Relaxed structures: I4/mmm Ba2ZrO4(001) on Pn-3m Cu2O(110)

3 cells of Ba2ZrO4(001) on 2 of Cu2O(110), with [010] along [001]; the film is strained by +1.4% and −4.4% in the plane and +1.3% along its normal. The learned potential PET-MAD placed the film on the substrate, for up to three pairs of terminations. DFT then relaxed up to 6 Å on each side of the interface, with the rest of the substrate held and the rest of the film rigid, and the same atoms of each slab alone.

The interface (18 Ba, 64 Cu, 68 O and 9 Zr atoms), relaxed in r2SCAN+rVV10:
159
Lattice="4.2398 0 0 0 11.9919 0 0 0 56" pbc="T T F"
Cu 1.817 3.002 6.837
Cu 1.817 8.998 6.837
O 2.245 0.005 7.52
O 0.049 3.002 7.49
O 2.245 6.001 7.52
O 0.049 8.998 7.49
Cu 3.363 1.411 7.648
Cu 3.363 7.407 7.648
Cu 3.365 4.595 7.653
Cu 3.365 10.591 7.653
Cu 1.143 0.005 8.966
Cu 1.143 6.001 8.966
Cu 0.923 2.997 9.153
Cu 0.923 8.993 9.153
O 0.05 0.005 10.466
Cu 3.24 1.518 10.51
O 2.153 3.004 10.533
Cu 3.244 4.486 10.504
O 0.05 6.001 10.466
Cu 3.24 7.514 10.51
O 2.153 9 10.533
Cu 3.244 10.482 10.504
Cu 1.06 0 11.989
Cu 1.06 2.998 11.989
Cu 1.06 5.996 11.989
Cu 1.06 8.994 11.989
O 2.12 0 13.488
Cu 3.18 1.499 13.488
O 0 2.998 13.488
Cu 3.18 4.497 13.488
O 2.12 5.996 13.488
Cu 3.18 7.495 13.488
O 0 8.994 13.488
Cu 3.18 10.493 13.488
Cu 1.06 0 14.986
Cu 1.06 2.998 14.986
Cu 1.06 5.996 14.986
Cu 1.06 8.994 14.986
O 0 0 16.485
Cu 3.18 1.499 16.485
O 2.12 2.998 16.485
Cu 3.18 4.497 16.485
O 0 5.996 16.485
Cu 3.18 7.495 16.485
O 2.12 8.994 16.485
Cu 3.18 10.493 16.485
Cu 1.06 0 17.984
Cu 1.06 2.998 17.984
Cu 1.06 5.996 17.984
Cu 1.06 8.994 17.984
O 2.12 0 19.483
Cu 3.18 1.499 19.483
O 0 2.998 19.483
Cu 3.18 4.497 19.483
O 2.12 5.996 19.483
Cu 3.18 7.495 19.483
O 0 8.994 19.483
Cu 3.18 10.493 19.483
Cu 1.06 0 20.982
Cu 1.06 2.998 20.982
Cu 1.06 5.996 20.982
Cu 1.06 8.994 20.982
O 0 0 22.481
Cu 3.18 1.499 22.481
O 2.12 2.998 22.481
Cu 3.18 4.497 22.481
O 0 5.996 22.481
Cu 3.18 7.495 22.481
O 2.12 8.994 22.481
Cu 3.18 10.493 22.481
Cu 1.06 0 23.98
Cu 1.06 2.998 23.98
Cu 1.06 5.996 23.98
Cu 1.06 8.994 23.98
O 2.302 5.947 25.313
Cu 3.244 7.523 25.318
Cu 3.324 4.42 25.374
Cu 3.116 10.541 25.437
O 2.057 0.047 25.512
Cu 3.197 1.492 25.505
O 4.216 9.072 25.46
O 0.12 2.915 25.558
Cu 1.069 6 26.667
Cu 0.852 11.961 26.913
Cu 0.814 8.972 27.102
Cu 1.05 2.964 27.175
O 3.956 6.067 27.89
Cu 3.032 4.481 28.08
Cu 2.806 7.509 28.081
Cu 3.001 1.538 28.292
Cu 2.658 10.406 28.25
O 3.826 11.874 28.255
O 2.079 3.057 28.711
O 1.733 8.867 28.697
Cu 0.297 6.218 29.601
Cu 0.365 10.986 29.682
Ba 2.435 4.158 31.304
O 0.661 6.321 31.336
Ba 2.546 8.448 31.341
O 0.628 10.445 31.387
Ba 2.555 0.526 31.505
O 0.453 2.323 31.525
O 0.621 8.382 33.335
O 0.642 4.387 33.544
Zr 0.492 6.377 33.476
O 2.673 6.395 33.457
Zr 0.501 10.375 33.54
O 2.668 10.391 33.487
O 0.602 0.379 33.628
Zr 0.446 2.393 33.568
O 2.613 2.373 33.575
Ba 2.615 0.393 35.543
Ba 2.608 4.399 35.516
Ba 2.619 8.357 35.5
O 0.526 6.447 35.59
O 0.527 10.277 35.628
O 0.469 2.408 35.716
O 2.611 0.383 38.168
O 2.611 4.38 38.168
O 2.611 8.378 38.168
Ba 0.491 2.381 38.286
Ba 0.491 6.378 38.286
Ba 0.491 10.376 38.286
O 0.491 0.383 40.304
Zr 2.611 0.382 40.304
O 2.61 2.381 40.304
O 0.491 4.38 40.304
Zr 2.611 4.38 40.304
O 2.61 6.379 40.304
O 0.491 8.377 40.304
Zr 2.611 8.377 40.304
O 2.61 10.376 40.304
Ba 0.491 2.382 42.322
Ba 0.491 6.379 42.322
Ba 0.491 10.376 42.322
O 2.611 0.383 42.44
O 2.611 4.38 42.44
O 2.611 8.378 42.44
O 0.487 2.39 44.943
O 0.487 6.387 44.943
O 0.487 10.384 44.943
Ba 2.607 0.384 45.066
Ba 2.607 4.381 45.066
Ba 2.607 8.379 45.066
O 0.444 0.387 47.075
Zr 0.491 2.384 47.106
O 2.598 2.382 47.122
O 0.444 4.384 47.075
Zr 0.491 6.381 47.106
O 2.598 6.38 47.122
O 0.444 8.381 47.075
Zr 0.491 10.378 47.106
O 2.598 10.377 47.122
Ba 2.615 0.387 49.094
Ba 2.615 4.384 49.094
Ba 2.615 8.382 49.094
O 0.483 2.386 49.188
O 0.483 6.383 49.188
O 0.483 10.38 49.188

The strained slab of I4/mmm Ba2ZrO4(001) alone (18 Ba, 36 O and 9 Zr atoms), relaxed in r2SCAN+rVV10:
63
Lattice="4.2398 0 0 0 11.9919 0 0 0 32" pbc="T T F"
O 0.557 2.374 7.109
O 0.558 6.376 7.109
O 0.558 10.372 7.11
Ba 2.559 0.378 7.196
Ba 2.559 4.375 7.196
Ba 2.557 8.372 7.196
O 0.667 0.378 9.217
Zr 0.49 2.376 9.194
O 2.666 2.377 9.181
O 0.666 4.375 9.211
Zr 0.491 6.374 9.194
O 2.666 6.374 9.181
O 0.666 8.373 9.217
Zr 0.491 10.371 9.194
O 2.666 10.371 9.182
Ba 2.622 0.378 11.238
Ba 2.621 4.375 11.238
Ba 2.623 8.373 11.237
O 0.518 2.379 11.349
O 0.518 6.372 11.349
O 0.518 10.371 11.35
O 2.619 0.376 13.867
O 2.619 4.373 13.867
O 2.619 8.371 13.867
Ba 0.5 2.374 13.985
Ba 0.5 6.372 13.985
Ba 0.5 10.369 13.985
O 0.5 0.376 16.003
Zr 2.62 0.376 16.003
O 2.619 2.374 16.003
O 0.5 4.373 16.003
Zr 2.62 4.373 16.003
O 2.619 6.372 16.003
O 0.5 8.37 16.003
Zr 2.62 8.37 16.003
O 2.619 10.369 16.003
Ba 0.5 2.375 18.021
Ba 0.5 6.372 18.021
Ba 0.5 10.369 18.021
O 2.619 0.376 18.139
O 2.619 4.374 18.139
O 2.619 8.371 18.139
O 0.496 2.383 20.642
O 0.496 6.38 20.642
O 0.496 10.377 20.642
Ba 2.616 0.377 20.765
Ba 2.616 4.375 20.765
Ba 2.616 8.372 20.765
O 0.453 0.38 22.774
Zr 0.499 2.377 22.805
O 2.607 2.375 22.821
O 0.453 4.377 22.774
Zr 0.499 6.374 22.805
O 2.607 6.373 22.821
O 0.453 8.374 22.774
Zr 0.499 10.371 22.805
O 2.607 10.37 22.821
Ba 2.623 0.38 24.794
Ba 2.623 4.377 24.794
Ba 2.623 8.375 24.794
O 0.492 2.379 24.887
O 0.492 6.376 24.887
O 0.492 10.374 24.887
